Relaxed surfaces of LaAsTe (Pnma)

Miller indices refer to the conventional cell with roughly a = 7.8 Å, b = 4.2 Å, c = 10.3 Å. A slab's termination, or an adsorbate's site, needn't be the most stable one. Unless it was free, the lattice is the bulk crystal's, which may come from another functional.

A (101) slab (12 As, 12 La and 12 Te atoms), relaxed in r2SCAN+rVV10 with the first 16 atoms held:
36
Lattice="4.1787 0 0 0 13.0158 0 0 0 33.7366" pbc="T T F"
La 3.134 4.156 13.305
Te 1.045 1.681 13.359
Te 3.134 11.335 14.099
La 1.045 8.86 14.152
Te 1.045 5.709 15.253
As 3.134 2.294 16.074
La 1.045 12.806 16.11
As 3.134 8.168 16.558
As 1.045 9.645 17.178
La 3.134 5.007 17.627
As 1.045 2.503 17.662
Te 3.134 12.104 18.483
Te 1.045 6.478 19.638
La 3.134 8.953 19.584
La 1.045 0.641 20.431
Te 3.134 3.116 20.378
Te 3.134 6.605 7.72
La 1.045 4.24 8.156
Te 1.045 1.178 8.949
As 3.134 10.539 9.784
La 1.045 7.994 9.876
As 3.134 3.346 10.285
As 1.045 4.872 10.982
La 3.134 0.245 11.251
As 1.045 10.698 11.368
Te 3.134 7.324 12.223
Te 1.045 10.489 21.514
As 3.134 7.115 22.368
La 1.045 4.552 22.486
As 3.134 12.941 22.755
As 1.045 1.451 23.451
La 3.134 9.819 23.861
As 1.045 7.274 23.953
Te 3.134 3.619 24.788
La 3.134 0.557 25.58
Te 1.045 11.208 26.016
